Relaxed point defects in Sr6Nb2O11 (P1)

Each is one defect in a periodic cell, named by the atoms that it adds and removes. Nearby atoms may have rearranged, and its site needn't be the most stable one. Unless it was free, the lattice is the bulk crystal's, which may come from another functional.

Ir in place of one Sr atom (IrNb12O66Sr35, charge +1), loosely relaxed in HSE06:
114
Lattice="-0.0371 -10.2997 0.1003 -8.9412 5.1522 0.0105 3.2375 -2.0101 -19.0383" pbc="T T T"
O 2.239 -8.089 -17.78
O 1.955 -3.773 -17.801
O -3.991 -3.729 -17.767
O -1.028 -8.875 -17.699
O -3.746 -8.082 -17.698
O -0.755 -2.951 -17.713
O -2.98 -0.546 -17.556
O -5.931 -5.718 -17.509
O -0.025 -5.728 -17.441
Sr -5.544 -0.632 -17.302
Sr 0.464 -0.614 -17.345
Sr -2.58 -5.77 -17.226
Nb -2.535 1.123 -16.557
Nb -5.543 -4.03 -16.527
Nb 0.452 -4.041 -16.501
Sr -2.56 -2.292 -15.735
Sr -5.452 2.909 -15.728
Sr 0.397 -7.439 -15.62
O 0.976 -2.421 -15.469
O 1.82 -9.566 -15.366
O -5.128 -2.399 -15.43
O -2.182 -7.529 -15.343
O -4.287 -5.075 -15.28
O 1.666 -5.134 -15.266
O -1.316 0.048 -15.335
O -4.092 0.795 -15.33
O -1.097 -4.297 -15.186
Sr 0.542 -0.674 -13.887
Sr -5.306 -0.596 -13.809
Sr -2.417 -5.636 -13.608
Sr -5.539 -4.069 -13.33
Sr 0.516 -4.119 -13.279
O -3.024 -1.724 -13.315
Sr -2.401 1.214 -13.327
O -0.166 -6.797 -13.22
O -5.974 -6.712 -13.19
O 1.181 -9.19 -12.324
O -4.637 1.267 -12.13
O -0.197 -2.188 -11.859
Nb 0.947 -7.295 -11.763
O -6.024 -2.111 -11.85
Nb -2.191 -1.971 -11.673
Nb -5.059 -7.163 -11.635
O -2.962 -7.043 -11.557
O -2.066 -4.011 -11.473
O -1.666 -0.074 -11.385
O 1.231 -5.36 -11.315
O -4.587 -5.207 -11.319
O -6.244 2.906 -10.361
Sr 0.564 -10.542 -10.29
O -3.446 -1.804 -10.279
O 0.211 -7.905 -10.163
Sr -5.47 -0.124 -10.245
Ir -2.899 -5.415 -10.105
Sr 0.111 -3.846 -9.813
Sr -5.298 -3.506 -9.762
Sr -2.32 -8.524 -9.676
O -1.265 -5.615 -8.759
O -3.583 -6.659 -8.606
O -3.259 -4.049 -8.593
O -0.049 -1.782 -8.283
O -5.905 -1.798 -8.154
O -4.049 0.457 -8.166
O -6.99 -4.847 -8.126
O -6.94 0.803 -8.119
O -0.916 -9.373 -7.945
Sr -2.612 -1.764 -7.892
Sr -5.76 3.134 -7.922
Sr 0.488 -7.18 -7.839
Nb -2.622 -5.395 -7.181
Nb 0.362 -10.514 -6.993
Nb -5.579 -0.175 -7.022
Sr -5.675 -3.605 -6.181
Sr 0.493 -3.614 -6.155
Sr -2.601 1.357 -6.197
O -1.464 -6.575 -6.132
O -4.191 -5.746 -6.092
O -2.133 -3.811 -6.136
O -4.334 -1.335 -5.917
O -7.369 3.76 -5.934
O 0.811 -8.917 -5.782
O -7.062 -0.667 -5.771
O -1.096 -0.692 -5.831
O -5.213 1.422 -5.829
Sr 0.372 -6.946 -4.359
Sr -2.557 -1.851 -4.366
Sr -5.547 -6.9 -4.33
O -0.102 -4.428 -3.861
Sr -2.49 -5.324 -3.76
O -5.839 -4.439 -3.776
Sr -5.427 -0.169 -3.763
O -2.931 0.671 -3.808
Sr 0.512 -10.5 -3.735
O -7.359 2.858 -2.895
O -1.454 -7.345 -2.82
O -4.381 -2.189 -2.773
O -3.968 -6.763 -2.257
Nb 0 -3.35 -2.293
O -6.939 -1.631 -2.296
O -0.935 -1.624 -2.286
Nb -2.984 -8.491 -2.203
Nb -5.929 -3.337 -2.237
O -1.787 -4.09 -1.764
O -7.689 -4.119 -1.718
O -4.693 1.07 -1.724
Sr 0.019 -7.315 -0.752
Sr -5.936 2.998 -0.796
O -2.031 -9.019 -0.675
O -5.022 -3.862 -0.679
Sr -2.964 -2.146 -0.734
O -8.021 1.234 -0.749
Sr -5.963 -0.3 -0.156
Sr 0.022 -0.311 -0.194
Sr -3.001 -5.432 -0.103

Ir in place of one Sr atom (IrNb12O66Sr35, atomic moments summing to 0.9 μB), relaxed in HSE06:
114
Lattice="-0.0371 -10.2997 0.1003 -8.9412 5.1522 0.0105 3.2375 -2.0101 -19.0383" pbc="T T T"
O -1.078 -8.907 -17.751
O -3.76 -8.103 -17.773
O 2.218 -8.09 -17.789
O -4.045 -3.781 -17.796
O -0.757 -2.953 -17.782
O 1.967 -3.712 -17.736
O 0.04 -5.729 -17.571
O 2.912 -10.879 -17.511
O -3.023 -0.61 -17.488
Sr -2.59 -5.782 -17.269
Sr -5.583 -0.638 -17.315
Sr 0.377 -0.642 -17.341
Nb -2.599 1.104 -16.592
Nb 0.378 -4.067 -16.526
Nb -5.581 -4.048 -16.533
Sr -5.606 2.894 -15.758
Sr 0.328 -7.439 -15.662
Sr -2.585 -2.302 -15.535
O -2.211 -7.553 -15.407
O -1.213 -4.504 -15.418
O -5.136 -2.419 -15.42
O 0.756 -2.445 -15.391
O -4.203 0.851 -15.402
O 1.77 -9.532 -15.347
O -4.369 -5.13 -15.319
O 1.555 -5.145 -15.274
O -1.351 0.081 -15.347
Sr 0.516 -0.57 -13.838
Sr -5.474 -0.532 -13.84
Sr -2.561 -5.762 -13.707
Sr -2.564 1.188 -13.383
Sr 0.238 -4.113 -13.29
Sr -5.507 -4.01 -13.336
O -3.181 -1.187 -13.312
O -0.231 -6.874 -13.206
O -6.063 -6.65 -13.226
O -2.185 -3.595 -12.805
O 1.27 -9.183 -12.177
O -4.905 1.255 -12.149
Nb -2.201 -1.907 -11.853
O -6.043 -2.051 -11.837
Nb 0.902 -7.274 -11.74
Nb -5.221 -7.194 -11.656
O -0.231 -2.23 -11.707
O -3.164 -7.198 -11.518
O -1.568 -0.015 -11.549
O -4.566 -5.18 -11.414
O 1.162 -5.338 -11.332
O -6.407 3.033 -10.352
O -3.264 -2.054 -10.309
Sr -5.456 -0.215 -10.255
Sr 0.562 -10.549 -10.233
O 0.115 -7.782 -10.129
Ir -3.422 -5.866 -9.943
Sr -5.363 -3.539 -9.787
Sr -2.291 -8.747 -9.727
Sr 0.41 -3.696 -9.709
O -3.615 -4.443 -8.405
O -2.901 -6.893 -8.321
O -5.91 -1.769 -8.213
O -0.032 -1.756 -8.239
O -3.887 0.3 -8.222
O -6.649 0.951 -8.191
O -6.921 -4.854 -8.136
O -0.807 -9.375 -7.976
O -0.729 -4.947 -7.927
Sr -2.555 -1.872 -7.877
Sr 0.506 -7.155 -7.765
Sr -5.578 -7.059 -7.792
Nb 0.441 -10.5 -6.97
Nb -2.402 -5.322 -7.001
Nb -5.487 -0.171 -7.04
Sr -2.562 -8.886 -6.157
Sr -5.526 -3.675 -6.201
Sr 0.527 -3.621 -6.206
O -7.25 3.764 -5.972
O -1.458 -6.629 -5.876
O -4.071 -5.773 -5.921
O -2.217 -3.706 -5.933
O -4.293 -1.367 -5.937
O -5.082 1.41 -5.874
O 0.897 -8.899 -5.785
O -1.01 -0.661 -5.802
O -7.019 -0.626 -5.838
Sr -5.479 -6.932 -4.327
Sr 0.427 -6.936 -4.326
Sr -2.518 -1.787 -4.336
O -5.843 -4.449 -3.763
O -0.038 -4.447 -3.848
Sr -5.4 -0.172 -3.77
O -2.923 0.697 -3.824
Sr 0.586 -10.506 -3.736
Sr -2.478 -5.337 -3.735
O -7.33 2.856 -2.911
O -1.425 -7.351 -2.755
O -4.364 -2.192 -2.777
Nb 0.031 -3.355 -2.298
O -6.915 -1.622 -2.283
O -0.903 -1.623 -2.287
Nb -2.971 -8.5 -2.198
O -3.956 -6.773 -2.242
Nb -5.914 -3.337 -2.24
O -7.68 -4.112 -1.713
O -1.742 -4.092 -1.746
O -4.695 1.056 -1.736
Sr -5.93 3.001 -0.83
O -2.049 -9.064 -0.669
Sr 0.024 -7.331 -0.742
O -5.007 -3.893 -0.7
Sr -2.947 -2.168 -0.732
O -7.988 1.258 -0.744
Sr 0.001 -0.311 -0.204
Sr -2.993 -5.477 -0.141
Sr -5.968 -0.304 -0.119

Ir in place of one Sr atom (IrNb12O66Sr35, charge -1), loosely relaxed in HSE06:
114
Lattice="-0.0371 -10.2997 0.1003 -8.9412 5.1522 0.0105 3.2375 -2.0101 -19.0383" pbc="T T T"
O -3.763 -8.104 -17.764
O 2.221 -8.084 -17.802
O -4.062 -3.803 -17.809
O -0.758 -2.951 -17.792
O -1.078 -8.884 -17.707
O 1.956 -3.723 -17.745
O 0.033 -5.731 -17.581
O 2.889 -10.886 -17.484
O -3.014 -0.605 -17.476
Sr -5.587 -0.628 -17.295
Sr 0.361 -0.638 -17.32
Sr -2.605 -5.79 -17.242
Nb -2.616 1.105 -16.559
Nb 0.363 -4.068 -16.532
Nb -5.594 -4.039 -16.534
Sr -5.621 2.919 -15.699
Sr 0.284 -7.421 -15.65
Sr -2.597 -2.317 -15.452
O 1.738 -9.514 -15.359
O -2.26 -7.549 -15.367
O -1.215 -4.531 -15.438
O -5.148 -2.412 -15.426
O 0.732 -2.44 -15.39
O -4.239 0.845 -15.41
O -4.378 -5.109 -15.318
O 1.549 -5.138 -15.282
O -1.378 0.085 -15.312
Sr 0.509 -0.563 -13.817
Sr -5.509 -0.521 -13.822
Sr -2.595 -5.723 -13.614
Sr 0.261 -4.086 -13.296
Sr -5.552 -4.014 -13.346
O -3.247 -1.148 -13.271
Sr -2.631 1.214 -13.344
O -0.235 -6.841 -13.203
O -6.096 -6.597 -13.207
O -2.133 -3.49 -12.963
O 1.235 -9.169 -12.164
O -4.979 1.296 -12.17
Nb -2.204 -1.888 -11.858
O -6.063 -2.047 -11.835
Nb 0.885 -7.257 -11.731
O -0.247 -2.226 -11.682
Nb -5.218 -7.127 -11.601
O -4.483 -5.153 -11.556
O -3.157 -7.25 -11.523
O -1.589 -0.013 -11.543
O 1.154 -5.326 -11.329
O -3.239 -2.119 -10.309
Sr -5.454 -0.202 -10.273
O -6.478 3.064 -10.35
Sr 0.544 -10.545 -10.209
O 0.101 -7.76 -10.118
Ir -3.508 -5.963 -9.92
Sr -5.329 -3.59 -9.838
Sr -2.293 -8.706 -9.713
Sr 0.418 -3.682 -9.708
O -3.712 -4.527 -8.363
O -2.866 -6.974 -8.192
O -5.899 -1.789 -8.227
O -0.044 -1.771 -8.214
O -3.882 0.265 -8.223
O -6.639 0.935 -8.206
O -6.936 -4.861 -8.126
O -0.794 -9.393 -7.98
O -0.742 -4.948 -7.946
Sr -2.555 -1.896 -7.864
Sr 0.509 -7.164 -7.759
Sr -5.536 -7.055 -7.839
Nb -5.483 -0.189 -7.054
Nb 0.445 -10.508 -6.957
Nb -2.408 -5.376 -7.036
Sr -2.561 -8.858 -6.176
Sr -5.496 -3.708 -6.228
Sr 0.507 -3.636 -6.22
O -2.216 -3.711 -5.953
O -7.262 3.749 -5.954
O -4.307 -1.39 -5.929
O -5.077 1.389 -5.878
O 0.902 -8.907 -5.774
O -1.425 -6.611 -5.838
O -4.044 -5.778 -5.844
O -7.025 -0.633 -5.849
O -1.019 -0.649 -5.786
Sr -5.487 -6.946 -4.329
Sr 0.44 -6.943 -4.323
Sr -2.52 -1.806 -4.35
Sr -2.47 -5.346 -3.77
O -5.865 -4.451 -3.752
O -0.01 -4.437 -3.835
Sr -5.394 -0.184 -3.779
O -2.934 0.694 -3.817
Sr 0.577 -10.504 -3.727
O -7.332 2.877 -2.87
O -1.426 -7.363 -2.751
O -4.368 -2.202 -2.77
Nb 0.031 -3.352 -2.283
O -6.915 -1.62 -2.27
O -0.914 -1.623 -2.277
Nb -2.977 -8.502 -2.193
O -3.958 -6.778 -2.231
Nb -5.922 -3.343 -2.231
O -7.693 -4.108 -1.697
O -1.742 -4.098 -1.745
O -4.703 1.05 -1.727
Sr -5.931 2.999 -0.805
O -2.06 -9.055 -0.655
Sr 0.018 -7.327 -0.744
O -5.016 -3.908 -0.692
Sr -2.949 -2.175 -0.733
O -7.994 1.254 -0.725
Sr -0.005 -0.308 -0.179
Sr -2.998 -5.48 -0.139
Sr -5.976 -0.306 -0.099
